Relaxed structures from a DFT study of an adlayer of NH on Si/Ti-terminated C54-TiSi2(131) (axes a < b < c)

They can include metastable forms and reference structures, such as a clean host or a free molecule. Learned potentials proposed many of the starting structures, and made any amorphous part.

A slab (HNSi48Ti24), relaxed in rev-vdW-DF2 with the first 36 atoms held:
74
Lattice="11.2998 0 0 -0.3276 9.7828 0 0 0 25" pbc="T T F"
Ti 2.534 0.134 6.02
Si -0.004 1.211 6
Si 8.731 2.317 6.04
Ti 6.192 3.394 6.02
Si 3.653 4.472 6
Si 1.088 5.578 6.04
Ti 9.849 6.655 6.02
Si 7.311 7.733 6
Si 4.746 8.839 6.04
Si 6.667 0.95 6.575
Si 4.103 2.057 6.615
Ti 1.564 3.134 6.596
Si 10.325 4.211 6.575
Si 7.76 5.317 6.615
Ti 5.221 6.395 6.596
Si 2.682 7.472 6.575
Si 0.117 8.578 6.615
Ti 8.879 9.656 6.596
Si 4.083 0.167 8.302
Si 1.518 1.274 8.342
Ti 10.279 2.351 8.322
Si 7.74 3.428 8.302
Si 5.175 4.535 8.342
Ti 2.636 5.612 8.322
Si 0.098 6.689 8.302
Si 8.832 7.796 8.342
Ti 6.294 8.873 8.322
Si 8.189 1.013 8.918
Ti 5.651 2.09 8.898
Si 3.112 3.168 8.878
Si 0.547 4.274 8.918
Ti 9.308 5.351 8.898
Si 6.769 6.428 8.878
Si 4.204 7.535 8.918
Ti 1.666 8.612 8.898
Si 10.427 9.69 8.878
Si 0.506 2.388 10.626
Si 4.164 5.652 10.626
Si 7.835 8.905 10.614
Si 5.611 0.259 10.67
Ti 3.045 1.331 10.678
Si 9.255 3.519 10.678
Ti 6.697 4.594 10.682
Si 1.621 6.766 10.665
Ti 10.356 7.844 10.665
Ti 9.723 1.043 11.226
Si 7.226 2.16 11.179
Ti 2.076 4.287 11.219
Si 10.879 5.402 11.184
Ti 5.737 7.565 11.235
Si 3.24 8.668 11.185
Si 0.94 0.007 11.271
Si 4.603 3.267 11.266
Si 8.265 6.524 11.288
Si 0.637 7.8 12.804
Ti 7.178 0.303 12.87
Si 4.66 1.315 12.897
Ti 10.798 3.528 12.884
Si 8.339 4.544 12.914
Si 1.981 2.443 12.995
Si 5.677 5.707 12.951
Ti 3.135 6.844 12.972
Si 9.325 8.993 12.999
Si -0.007 1.053 13.528
Si 8.742 2.131 13.534
Ti 6.205 3.269 13.453
Si 3.601 4.319 13.48
Si 1.097 5.361 13.529
Ti 9.869 6.515 13.453
Si 7.332 7.583 13.504
Si 4.898 8.74 13.476
Ti 2.257 9.681 13.474
N 3.508 8.283 14.467
H 3.573 8.073 15.468

A slab (HNSi48Ti24), relaxed in rev-vdW-DF2 with the first 36 atoms held:
74
Lattice="11.2998 0 0 -0.3276 9.7828 0 0 0 25" pbc="T T F"
Ti 2.534 0.134 6.02
Si -0.004 1.211 6
Si 8.731 2.317 6.04
Ti 6.192 3.394 6.02
Si 3.653 4.472 6
Si 1.088 5.578 6.04
Ti 9.849 6.655 6.02
Si 7.311 7.733 6
Si 4.746 8.839 6.04
Si 6.667 0.95 6.575
Si 4.103 2.057 6.615
Ti 1.564 3.134 6.596
Si 10.325 4.211 6.575
Si 7.76 5.317 6.615
Ti 5.221 6.395 6.596
Si 2.682 7.472 6.575
Si 0.117 8.578 6.615
Ti 8.879 9.656 6.596
Si 4.083 0.167 8.302
Si 1.518 1.274 8.342
Ti 10.279 2.351 8.322
Si 7.74 3.428 8.302
Si 5.175 4.535 8.342
Ti 2.636 5.612 8.322
Si 0.098 6.689 8.302
Si 8.832 7.796 8.342
Ti 6.294 8.873 8.322
Si 8.189 1.013 8.918
Ti 5.651 2.09 8.898
Si 3.112 3.168 8.878
Si 0.547 4.274 8.918
Ti 9.308 5.351 8.898
Si 6.769 6.428 8.878
Si 4.204 7.535 8.918
Ti 1.666 8.612 8.898
Si 10.427 9.69 8.878
Si 0.514 2.397 10.616
Si 4.168 5.648 10.631
Si 7.834 8.914 10.621
Si 5.608 0.26 10.676
Ti 3.043 1.323 10.677
Si 9.245 3.514 10.671
Ti 6.697 4.587 10.681
Si 1.609 6.781 10.676
Ti 10.363 7.848 10.699
Ti 9.73 1.045 11.214
Si 7.225 2.146 11.19
Si 4.635 3.231 11.2
Si 10.856 5.394 11.156
Ti 5.752 7.569 11.206
Si 3.252 8.668 11.175
Si 0.947 0.011 11.273
Ti 2.08 4.318 11.274
Si 8.255 6.527 11.287
Ti 7.127 0.275 12.888
Si 4.673 1.279 12.901
Si 1.961 2.433 12.949
Ti 10.777 3.524 12.875
Si 8.328 4.547 12.911
Si 5.648 5.724 12.939
Ti 3.145 6.788 12.907
Si 0.693 7.814 12.901
Si 9.281 8.998 12.977
Ti 6.19 3.265 13.438
Ti 9.856 6.526 13.432
Ti 2.232 9.776 13.443
Si 11.256 1.044 13.497
Si 8.73 2.112 13.528
Si 3.651 4.198 13.538
Si 7.291 7.576 13.495
Si 4.749 8.619 13.51
Si 1.028 5.383 13.566
N 2.629 5.415 14.473
H 2.758 5.64 15.464

A slab (H4N4Si48Ti24), relaxed in rev-vdW-DF2 with the first 36 atoms held:
80
Lattice="11.2998 0 0 -0.3276 9.7828 0 0 0 25" pbc="T T F"
Ti 2.534 0.134 6.02
Si -0.004 1.211 6
Si 8.731 2.317 6.04
Ti 6.192 3.394 6.02
Si 3.653 4.472 6
Si 1.088 5.578 6.04
Ti 9.849 6.655 6.02
Si 7.311 7.733 6
Si 4.746 8.839 6.04
Si 6.667 0.95 6.575
Si 4.103 2.057 6.615
Ti 1.564 3.134 6.596
Si 10.325 4.211 6.575
Si 7.76 5.317 6.615
Ti 5.221 6.395 6.596
Si 2.682 7.472 6.575
Si 0.117 8.578 6.615
Ti 8.879 9.656 6.596
Si 4.083 0.167 8.302
Si 1.518 1.274 8.342
Ti 10.279 2.351 8.322
Si 7.74 3.428 8.302
Si 5.175 4.535 8.342
Ti 2.636 5.612 8.322
Si 0.098 6.689 8.302
Si 8.832 7.796 8.342
Ti 6.294 8.873 8.322
Si 8.189 1.013 8.918
Ti 5.651 2.09 8.898
Si 3.112 3.168 8.878
Si 0.547 4.274 8.918
Ti 9.308 5.351 8.898
Si 6.769 6.428 8.878
Si 4.204 7.535 8.918
Ti 1.666 8.612 8.898
Si 10.427 9.69 8.878
Si 5.616 0.237 10.649
Ti 3.034 1.319 10.647
Si 0.505 2.388 10.612
Si 9.258 3.497 10.648
Si 4.158 5.65 10.636
Si 1.626 6.762 10.645
Si 7.833 8.907 10.607
Ti 6.689 4.595 10.657
Ti 10.357 7.847 10.676
Si 7.203 2.16 11.188
Si 4.616 3.237 11.173
Si 10.848 5.403 11.178
Ti 5.734 7.556 11.247
Si 3.231 8.669 11.174
Si 0.93 0.016 11.265
Ti 9.699 1.033 11.278
Ti 2.062 4.299 11.339
Si 8.248 6.538 11.263
Si 4.585 1.3 12.791
Si 8.237 4.554 12.79
Si 0.645 7.776 12.774
Ti 7.177 0.323 12.918
Ti 10.805 3.561 12.917
Si 2.021 2.372 12.985
Si 5.721 5.688 12.978
Ti 3.196 6.861 12.965
Si 9.37 8.951 13.031
Si 8.862 2.218 13.513
Ti 6.197 3.162 13.5
Si 3.704 4.208 13.539
Ti 9.871 6.424 13.477
Si 7.344 7.584 13.522
Si 4.889 8.753 13.473
Ti 2.255 9.654 13.473
Si 0.021 1.051 13.563
Si 1.185 5.403 13.571
N 7.443 1.772 14.468
N 11.029 5.038 14.494
N 2.693 5.367 14.542
N 3.512 8.327 14.494
H 7.473 1.525 15.46
H 11.041 4.732 15.471
H 2.819 5.586 15.536
H 3.592 8.088 15.487

A slab (H4N4Si48Ti24), relaxed in rev-vdW-DF2 with the first 36 atoms held:
80
Lattice="11.2998 0 0 -0.3276 9.7828 0 0 0 25" pbc="T T F"
Ti 2.534 0.134 6.02
Si -0.004 1.211 6
Si 8.731 2.317 6.04
Ti 6.192 3.394 6.02
Si 3.653 4.472 6
Si 1.088 5.578 6.04
Ti 9.849 6.655 6.02
Si 7.311 7.733 6
Si 4.746 8.839 6.04
Si 6.667 0.95 6.575
Si 4.103 2.057 6.615
Ti 1.564 3.134 6.596
Si 10.325 4.211 6.575
Si 7.76 5.317 6.615
Ti 5.221 6.395 6.596
Si 2.682 7.472 6.575
Si 0.117 8.578 6.615
Ti 8.879 9.656 6.596
Si 4.083 0.167 8.302
Si 1.518 1.274 8.342
Ti 10.279 2.351 8.322
Si 7.74 3.428 8.302
Si 5.175 4.535 8.342
Ti 2.636 5.612 8.322
Si 0.098 6.689 8.302
Si 8.832 7.796 8.342
Ti 6.294 8.873 8.322
Si 8.189 1.013 8.918
Ti 5.651 2.09 8.898
Si 3.112 3.168 8.878
Si 0.547 4.274 8.918
Ti 9.308 5.351 8.898
Si 6.769 6.428 8.878
Si 4.204 7.535 8.918
Ti 1.666 8.612 8.898
Si 10.427 9.69 8.878
Si 0.503 2.398 10.637
Si 9.261 3.502 10.643
Si 4.178 5.646 10.626
Si 7.824 8.92 10.626
Si 5.598 0.239 10.653
Ti 3.026 1.322 10.655
Ti 6.699 4.584 10.668
Si 1.625 6.773 10.651
Ti 10.362 7.84 10.675
Si 7.188 2.13 11.188
Si 4.623 3.233 11.186
Si 10.865 5.404 11.175
Ti 5.737 7.562 11.233
Si 3.239 8.673 11.169
Si 0.632 9.764 11.187
Ti 9.707 1.044 11.33
Ti 2.084 4.319 11.308
Si 8.246 6.541 11.259
Si 4.584 1.288 12.806
Si 8.262 4.524 12.768
Si 0.686 7.793 12.844
Ti 7.087 0.272 12.944
Si 2.034 2.413 12.946
Ti 3.191 6.794 12.879
Ti 10.782 3.585 12.955
Si 5.693 5.715 12.992
Si 9.312 8.903 12.974
Ti 2.195 9.763 13.418
Si 0.028 0.934 13.544
Ti 6.191 3.163 13.495
Si 3.732 4.217 13.536
Ti 9.876 6.412 13.457
Si 7.293 7.575 13.531
Si 4.717 8.642 13.53
Si 8.818 2.117 13.552
Si 1.199 5.404 13.553
N 7.358 1.758 14.475
N 10.314 2.102 14.54
N 11.053 5.08 14.505
N 2.708 5.372 14.528
H 7.371 1.462 15.455
H 10.433 2.315 15.537
H 11.102 4.802 15.49
H 2.861 5.634 15.505

A slab (H4N4Si48Ti24), relaxed in rev-vdW-DF2 with the first 36 atoms held:
80
Lattice="11.2998 0 0 -0.3276 9.7828 0 0 0 25" pbc="T T F"
Ti 2.534 0.134 6.02
Si -0.004 1.211 6
Si 8.731 2.317 6.04
Ti 6.192 3.394 6.02
Si 3.653 4.472 6
Si 1.088 5.578 6.04
Ti 9.849 6.655 6.02
Si 7.311 7.733 6
Si 4.746 8.839 6.04
Si 6.667 0.95 6.575
Si 4.103 2.057 6.615
Ti 1.564 3.134 6.596
Si 10.325 4.211 6.575
Si 7.76 5.317 6.615
Ti 5.221 6.395 6.596
Si 2.682 7.472 6.575
Si 0.117 8.578 6.615
Ti 8.879 9.656 6.596
Si 4.083 0.167 8.302
Si 1.518 1.274 8.342
Ti 10.279 2.351 8.322
Si 7.74 3.428 8.302
Si 5.175 4.535 8.342
Ti 2.636 5.612 8.322
Si 0.098 6.689 8.302
Si 8.832 7.796 8.342
Ti 6.294 8.873 8.322
Si 8.189 1.013 8.918
Ti 5.651 2.09 8.898
Si 3.112 3.168 8.878
Si 0.547 4.274 8.918
Ti 9.308 5.351 8.898
Si 6.769 6.428 8.878
Si 4.204 7.535 8.918
Ti 1.666 8.612 8.898
Si 10.427 9.69 8.878
Si 5.607 0.238 10.647
Ti 3.034 1.32 10.645
Si 0.508 2.386 10.618
Si 4.163 5.653 10.636
Si 7.835 8.912 10.607
Si 9.247 3.511 10.652
Ti 6.699 4.592 10.691
Si 1.618 6.769 10.658
Ti 10.351 7.837 10.674
Si 10.861 5.395 11.142
Si 7.191 2.148 11.185
Si 4.62 3.239 11.173
Ti 5.731 7.559 11.249
Si 3.229 8.665 11.186
Si 0.636 9.757 11.179
Ti 9.708 1.052 11.332
Ti 2.075 4.312 11.287
Si 8.245 6.538 11.286
Si 4.566 1.306 12.796
Si 0.626 7.8 12.821
Ti 7.138 0.305 12.913
Si 2.01 2.4 12.943
Ti 10.818 3.525 12.867
Si 8.333 4.528 12.854
Si 5.694 5.689 12.976
Ti 3.149 6.826 12.964
Si 9.333 8.93 12.985
Ti 9.859 6.494 13.421
Ti 6.175 3.179 13.495
Si 3.655 4.211 13.529
Si 7.319 7.578 13.526
Si 4.863 8.736 13.466
Ti 2.227 9.662 13.491
Si 0.061 0.947 13.558
Si 8.845 2.142 13.581
Si 1.037 5.376 13.572
N 7.372 1.796 14.477
N 2.626 5.385 14.499
N 3.479 8.315 14.477
N 10.352 2.115 14.551
H 7.372 1.499 15.457
H 10.498 2.362 15.533
H 2.744 5.597 15.496
H 3.55 8.091 15.475

A slab (H4N4Si48Ti24), relaxed in rev-vdW-DF2 with the first 36 atoms held:
80
Lattice="11.2998 0 0 -0.3276 9.7828 0 0 0 25" pbc="T T F"
Ti 2.534 0.134 6.02
Si -0.004 1.211 6
Si 8.731 2.317 6.04
Ti 6.192 3.394 6.02
Si 3.653 4.472 6
Si 1.088 5.578 6.04
Ti 9.849 6.655 6.02
Si 7.311 7.733 6
Si 4.746 8.839 6.04
Si 6.667 0.95 6.575
Si 4.103 2.057 6.615
Ti 1.564 3.134 6.596
Si 10.325 4.211 6.575
Si 7.76 5.317 6.615
Ti 5.221 6.395 6.596
Si 2.682 7.472 6.575
Si 0.117 8.578 6.615
Ti 8.879 9.656 6.596
Si 4.083 0.167 8.302
Si 1.518 1.274 8.342
Ti 10.279 2.351 8.322
Si 7.74 3.428 8.302
Si 5.175 4.535 8.342
Ti 2.636 5.612 8.322
Si 0.098 6.689 8.302
Si 8.832 7.796 8.342
Ti 6.294 8.873 8.322
Si 8.189 1.013 8.918
Ti 5.651 2.09 8.898
Si 3.112 3.168 8.878
Si 0.547 4.274 8.918
Ti 9.308 5.351 8.898
Si 6.769 6.428 8.878
Si 4.204 7.535 8.918
Ti 1.666 8.612 8.898
Si 10.427 9.69 8.878
Si 0.517 2.384 10.625
Si 9.276 3.503 10.642
Si 4.176 5.648 10.603
Si 7.81 8.922 10.638
Si 5.591 0.242 10.654
Ti 3.039 1.324 10.671
Ti 6.7 4.575 10.663
Si 1.609 6.77 10.655
Ti 10.347 7.849 10.668
Si 7.201 2.128 11.178
Ti 2.078 4.308 11.246
Si 10.872 5.419 11.182
Si 8.27 6.505 11.172
Si 3.206 8.657 11.154
Si 0.639 9.756 11.192
Ti 9.723 1.045 11.315
Si 4.593 3.274 11.264
Ti 5.721 7.567 11.306
Si 4.603 1.282 12.808
Si 8.274 4.526 12.766
Ti 3.182 6.788 12.85
Si 0.649 7.84 12.902
Si 9.318 8.899 12.947
Ti 7.103 0.289 12.964
Si 2.056 2.44 12.955
Ti 10.818 3.594 12.951
Si 5.654 5.665 12.997
Ti 2.195 9.776 13.441
Si 0.036 0.951 13.523
Si 8.827 2.13 13.54
Ti 6.223 3.148 13.468
Si 3.684 4.316 13.549
Si 1.228 5.479 13.466
Ti 9.864 6.41 13.488
Si 7.297 7.463 13.561
Si 4.68 8.644 13.586
N 7.39 1.803 14.504
N 10.327 2.104 14.529
N -0.162 5.071 14.47
N 6.265 8.655 14.514
H 7.436 1.528 15.49
H 10.452 2.323 15.524
H -0.09 4.846 15.467
H 6.374 8.864 15.513

A slab (H6N6Si48Ti24), relaxed in rev-vdW-DF2 with the first 36 atoms held:
84
Lattice="11.2998 0 0 -0.3276 9.7828 0 0 0 25" pbc="T T F"
Ti 2.534 0.134 6.02
Si -0.004 1.211 6
Si 8.731 2.317 6.04
Ti 6.192 3.394 6.02
Si 3.653 4.472 6
Si 1.088 5.578 6.04
Ti 9.849 6.655 6.02
Si 7.311 7.733 6
Si 4.746 8.839 6.04
Si 6.667 0.95 6.575
Si 4.103 2.057 6.615
Ti 1.564 3.134 6.596
Si 10.325 4.211 6.575
Si 7.76 5.317 6.615
Ti 5.221 6.395 6.596
Si 2.682 7.472 6.575
Si 0.117 8.578 6.615
Ti 8.879 9.656 6.596
Si 4.083 0.167 8.302
Si 1.518 1.274 8.342
Ti 10.279 2.351 8.322
Si 7.74 3.428 8.302
Si 5.175 4.535 8.342
Ti 2.636 5.612 8.322
Si 0.098 6.689 8.302
Si 8.832 7.796 8.342
Ti 6.294 8.873 8.322
Si 8.189 1.013 8.918
Ti 5.651 2.09 8.898
Si 3.112 3.168 8.878
Si 0.547 4.274 8.918
Ti 9.308 5.351 8.898
Si 6.769 6.428 8.878
Si 4.204 7.535 8.918
Ti 1.666 8.612 8.898
Si 10.427 9.69 8.878
Si 5.606 0.237 10.634
Si 0.512 2.393 10.63
Si 9.263 3.498 10.634
Si 4.17 5.654 10.63
Si 1.621 6.759 10.634
Si 7.827 8.915 10.63
Ti 3.034 1.317 10.657
Ti 6.691 4.578 10.657
Ti 10.348 7.839 10.657
Si 7.193 2.141 11.178
Si 4.612 3.24 11.178
Si 10.851 5.402 11.178
Si 8.27 6.501 11.178
Si 3.208 8.662 11.178
Si 0.627 9.762 11.178
Ti 9.714 1.05 11.325
Ti 2.071 4.311 11.325
Ti 5.729 7.572 11.325
Si 4.595 1.26 12.771
Si 8.252 4.521 12.771
Si 0.609 7.782 12.771
Ti 7.134 0.297 12.936
Ti 10.791 3.558 12.936
Ti 3.149 6.819 12.935
Si 2.038 2.385 12.962
Si 5.695 5.646 12.962
Si 9.352 8.906 12.962
Si 0.046 0.938 13.542
Ti 6.182 3.148 13.481
Si 3.703 4.2 13.542
Ti 9.84 6.409 13.481
Si 7.361 7.46 13.542
Ti 2.197 9.67 13.481
Si 8.832 2.125 13.553
Si 1.189 5.386 13.553
Si 4.847 8.647 13.553
N 7.38 1.809 14.49
N 10.327 2.085 14.547
N 11.037 5.07 14.49
N 2.685 5.347 14.547
N 3.395 8.331 14.49
N 6.342 8.607 14.547
H 7.407 1.511 15.47
H 10.452 2.31 15.54
H 11.064 4.771 15.47
H 2.809 5.572 15.54
H 3.422 8.032 15.469
H 6.467 8.833 15.54

A slab (H6N6Si48Ti24), relaxed in rev-vdW-DF2 with the first 36 atoms held:
84
Lattice="11.2998 0 0 -0.3276 9.7828 0 0 0 25" pbc="T T F"
Ti 2.534 0.134 6.02
Si -0.004 1.211 6
Si 8.731 2.317 6.04
Ti 6.192 3.394 6.02
Si 3.653 4.472 6
Si 1.088 5.578 6.04
Ti 9.849 6.655 6.02
Si 7.311 7.733 6
Si 4.746 8.839 6.04
Si 6.667 0.95 6.575
Si 4.103 2.057 6.615
Ti 1.564 3.134 6.596
Si 10.325 4.211 6.575
Si 7.76 5.317 6.615
Ti 5.221 6.395 6.596
Si 2.682 7.472 6.575
Si 0.117 8.578 6.615
Ti 8.879 9.656 6.596
Si 4.083 0.167 8.302
Si 1.518 1.274 8.342
Ti 10.279 2.351 8.322
Si 7.74 3.428 8.302
Si 5.175 4.535 8.342
Ti 2.636 5.612 8.322
Si 0.098 6.689 8.302
Si 8.832 7.796 8.342
Ti 6.294 8.873 8.322
Si 8.189 1.013 8.918
Ti 5.651 2.09 8.898
Si 3.112 3.168 8.878
Si 0.547 4.274 8.918
Ti 9.308 5.351 8.898
Si 6.769 6.428 8.878
Si 4.204 7.535 8.918
Ti 1.666 8.612 8.898
Si 10.427 9.69 8.878
Si 5.615 0.23 10.627
Ti 3.042 1.309 10.649
Si 0.529 2.397 10.604
Si 9.262 3.493 10.642
Ti 6.693 4.571 10.632
Si 4.151 5.651 10.623
Si 7.834 8.907 10.624
Si 1.61 6.759 10.651
Ti 10.354 7.849 10.66
Si 0.929 0.023 11.247
Ti 9.725 1.039 11.236
Si 7.229 2.135 11.178
Si 4.611 3.24 11.222
Si 10.834 5.407 11.184
Si 8.27 6.491 11.17
Si 3.208 8.654 11.167
Ti 5.735 7.57 11.305
Ti 2.064 4.309 11.4
Si 4.639 1.21 12.725
Si 8.206 4.564 12.81
Si 0.596 7.794 12.772
Ti 7.18 0.304 12.946
Ti 10.808 3.547 12.898
Si 5.632 5.633 12.886
Si 2.05 2.371 13.025
Ti 3.154 6.842 12.95
Si 9.374 8.957 12.981
Si 0.017 1.048 13.524
Si 8.885 2.196 13.463
Ti 9.815 6.428 13.491
Si 7.35 7.444 13.511
Ti 2.232 9.66 13.466
Ti 6.178 3.102 13.572
Si 1.076 5.465 13.565
Si 4.855 8.652 13.552
Si 3.601 4.308 13.759
N 7.51 1.747 14.462
N 10.932 5.017 14.481
N 3.413 8.341 14.512
N 6.354 8.593 14.531
N 2.528 5.476 14.611
N 4.685 3.464 14.843
H 4.235 2.694 15.354
H 7.579 1.574 15.47
H 10.943 4.709 15.457
H 3.457 8.04 15.49
H 6.488 8.815 15.523
H 2.615 5.751 15.596

A slab (H6N6Si48Ti24), relaxed in rev-vdW-DF2 with the first 36 atoms held:
84
Lattice="11.2998 0 0 -0.3276 9.7828 0 0 0 25" pbc="T T F"
Ti 2.534 0.134 6.02
Si -0.004 1.211 6
Si 8.731 2.317 6.04
Ti 6.192 3.394 6.02
Si 3.653 4.472 6
Si 1.088 5.578 6.04
Ti 9.849 6.655 6.02
Si 7.311 7.733 6
Si 4.746 8.839 6.04
Si 6.667 0.95 6.575
Si 4.103 2.057 6.615
Ti 1.564 3.134 6.596
Si 10.325 4.211 6.575
Si 7.76 5.317 6.615
Ti 5.221 6.395 6.596
Si 2.682 7.472 6.575
Si 0.117 8.578 6.615
Ti 8.879 9.656 6.596
Si 4.083 0.167 8.302
Si 1.518 1.274 8.342
Ti 10.279 2.351 8.322
Si 7.74 3.428 8.302
Si 5.175 4.535 8.342
Ti 2.636 5.612 8.322
Si 0.098 6.689 8.302
Si 8.832 7.796 8.342
Ti 6.294 8.873 8.322
Si 8.189 1.013 8.918
Ti 5.651 2.09 8.898
Si 3.112 3.168 8.878
Si 0.547 4.274 8.918
Ti 9.308 5.351 8.898
Si 6.769 6.428 8.878
Si 4.204 7.535 8.918
Ti 1.666 8.612 8.898
Si 10.427 9.69 8.878
Si 5.603 0.227 10.633
Ti 3.032 1.317 10.633
Si 0.512 2.405 10.636
Si 9.261 3.497 10.64
Si 4.162 5.645 10.614
Si 7.834 8.91 10.598
Ti 6.697 4.578 10.659
Si 1.622 6.76 10.651
Ti 10.352 7.838 10.656
Si 7.205 2.128 11.169
Si 4.613 3.24 11.227
Si 10.847 5.4 11.175
Ti 5.729 7.561 11.237
Si 3.22 8.669 11.174
Si 0.625 9.77 11.155
Ti 9.711 1.043 11.327
Si 8.238 6.532 11.252
Ti 2.084 4.313 11.379
Si 4.591 1.245 12.738
Si 8.257 4.517 12.774
Si 0.599 7.804 12.77
Ti 7.145 0.278 12.902
Si 5.659 5.685 12.92
Ti 3.183 6.857 12.948
Si 2.07 2.361 12.974
Ti 10.794 3.57 12.953
Si 9.331 8.909 12.991
Si 0.056 0.928 13.54
Si 1.087 5.48 13.54
Ti 9.853 6.408 13.46
Si 7.316 7.528 13.518
Si 4.888 8.717 13.49
Ti 2.224 9.655 13.485
Si 8.853 2.104 13.556
Ti 6.163 3.125 13.583
Si 3.602 4.329 13.73
N 7.4 1.714 14.462
N 10.347 2.085 14.545
N 10.972 5.055 14.512
N 3.482 8.334 14.486
N 2.537 5.493 14.592
N 4.668 3.478 14.831
H 4.215 2.706 15.337
H 7.416 1.495 15.462
H 10.461 2.297 15.542
H 11.035 4.769 15.494
H 3.545 8.079 15.476
H 2.627 5.771 15.575

A slab (H6N6Si48Ti24), relaxed in rev-vdW-DF2 with the first 36 atoms held:
84
Lattice="11.2998 0 0 -0.3276 9.7828 0 0 0 25" pbc="T T F"
Ti 2.534 0.134 6.02
Si -0.004 1.211 6
Si 8.731 2.317 6.04
Ti 6.192 3.394 6.02
Si 3.653 4.472 6
Si 1.088 5.578 6.04
Ti 9.849 6.655 6.02
Si 7.311 7.733 6
Si 4.746 8.839 6.04
Si 6.667 0.95 6.575
Si 4.103 2.057 6.615
Ti 1.564 3.134 6.596
Si 10.325 4.211 6.575
Si 7.76 5.317 6.615
Ti 5.221 6.395 6.596
Si 2.682 7.472 6.575
Si 0.117 8.578 6.615
Ti 8.879 9.656 6.596
Si 4.083 0.167 8.302
Si 1.518 1.274 8.342
Ti 10.279 2.351 8.322
Si 7.74 3.428 8.302
Si 5.175 4.535 8.342
Ti 2.636 5.612 8.322
Si 0.098 6.689 8.302
Si 8.832 7.796 8.342
Ti 6.294 8.873 8.322
Si 8.189 1.013 8.918
Ti 5.651 2.09 8.898
Si 3.112 3.168 8.878
Si 0.547 4.274 8.918
Ti 9.308 5.351 8.898
Si 6.769 6.428 8.878
Si 4.204 7.535 8.918
Ti 1.666 8.612 8.898
Si 10.427 9.69 8.878
Si 5.608 0.235 10.648
Si 0.512 2.383 10.619
Si 9.278 3.5 10.626
Si 4.166 5.64 10.567
Si 1.63 6.751 10.644
Ti 10.364 7.841 10.634
Si 7.824 8.91 10.62
Ti 3.035 1.32 10.66
Ti 6.701 4.572 10.668
Si 10.894 5.397 11.146
Si 7.187 2.142 11.183
Ti 2.074 4.295 11.244
Si 8.299 6.489 11.179
Si 3.203 8.668 11.193
Si 0.631 9.762 11.18
Si 4.577 3.269 11.256
Ti 9.699 1.065 11.358
Ti 5.727 7.549 11.361
Si 4.598 1.232 12.771
Si 5.472 5.542 12.837
Si 0.614 7.852 12.81
Si 2.03 2.409 12.949
Ti 10.825 3.586 12.941
Si 8.207 4.584 12.9
Ti 3.164 6.806 12.91
Si 9.354 8.881 12.925
Ti 7.141 0.344 12.95
Ti 9.906 6.44 13.397
Ti 6.147 3.11 13.479
Si 1.177 5.508 13.451
Si 7.294 7.435 13.463
Ti 2.203 9.679 13.512
Si 0.052 0.959 13.552
Si 8.823 2.199 13.603
Si 3.597 4.257 13.634
Si 4.841 8.65 13.57
N 8.051 5.976 14.28
N 11.113 5.026 14.448
N 7.378 1.804 14.535
N 3.386 8.278 14.488
N 10.336 2.09 14.563
N 6.356 8.533 14.555
H 7.759 5.698 15.224
H -0.153 4.817 15.449
H 7.426 1.507 15.515
H 10.498 2.349 15.543
H 3.385 7.953 15.458
H 6.517 8.764 15.542

A slab (H8N8Si48Ti24), relaxed in rev-vdW-DF2 with the first 36 atoms held:
88
Lattice="11.2998 0 0 -0.3276 9.7828 0 0 0 25" pbc="T T F"
Ti 2.534 0.134 6.02
Si -0.004 1.211 6
Si 8.731 2.317 6.04
Ti 6.192 3.394 6.02
Si 3.653 4.472 6
Si 1.088 5.578 6.04
Ti 9.849 6.655 6.02
Si 7.311 7.733 6
Si 4.746 8.839 6.04
Si 6.667 0.95 6.575
Si 4.103 2.057 6.615
Ti 1.564 3.134 6.596
Si 10.325 4.211 6.575
Si 7.76 5.317 6.615
Ti 5.221 6.395 6.596
Si 2.682 7.472 6.575
Si 0.117 8.578 6.615
Ti 8.879 9.656 6.596
Si 4.083 0.167 8.302
Si 1.518 1.274 8.342
Ti 10.279 2.351 8.322
Si 7.74 3.428 8.302
Si 5.175 4.535 8.342
Ti 2.636 5.612 8.322
Si 0.098 6.689 8.302
Si 8.832 7.796 8.342
Ti 6.294 8.873 8.322
Si 8.189 1.013 8.918
Ti 5.651 2.09 8.898
Si 3.112 3.168 8.878
Si 0.547 4.274 8.918
Ti 9.308 5.351 8.898
Si 6.769 6.428 8.878
Si 4.204 7.535 8.918
Ti 1.666 8.612 8.898
Si 10.427 9.69 8.878
Si 5.612 0.225 10.629
Si 0.515 2.402 10.624
Si 9.265 3.496 10.62
Si 4.146 5.645 10.564
Ti 10.37 7.839 10.638
Si 7.839 8.905 10.611
Ti 3.03 1.318 10.652
Ti 6.701 4.565 10.662
Si 1.62 6.758 10.651
Si 10.867 5.391 11.145
Si 7.197 2.125 11.179
Si 4.609 3.228 11.21
Si 8.293 6.489 11.179
Si 3.209 8.665 11.179
Si 0.624 9.774 11.162
Ti 9.706 1.064 11.349
Ti 5.737 7.558 11.329
Ti 2.078 4.314 11.351
Si 4.613 1.2 12.735
Si 5.429 5.55 12.756
Si 0.612 7.83 12.772
Ti 7.137 0.301 12.929
Ti 10.779 3.555 12.927
Si 8.183 4.568 12.897
Ti 3.134 6.827 12.943
Si 9.358 8.887 12.937
Si 2.056 2.379 12.985
Ti 9.87 6.44 13.404
Si 7.279 7.424 13.436
Si 0.068 0.947 13.545
Si 1.058 5.471 13.521
Si 4.845 8.634 13.548
Ti 2.207 9.662 13.493
Si 8.85 2.134 13.591
Ti 6.116 3.083 13.569
Si 3.526 4.254 13.793
N 8.002 5.958 14.253
N 7.404 1.735 14.497
N 10.943 5.005 14.457
N 3.403 8.332 14.507
N 6.349 8.506 14.542
N 10.346 2.059 14.569
N 2.498 5.48 14.599
N 4.67 3.487 14.878
H 7.701 5.675 15.193
H 4.256 2.707 15.406
H 10.949 4.739 15.446
H 7.444 1.513 15.496
H 3.446 8.014 15.479
H 6.514 8.746 15.527
H 10.497 2.308 15.552
H 2.561 5.751 15.587
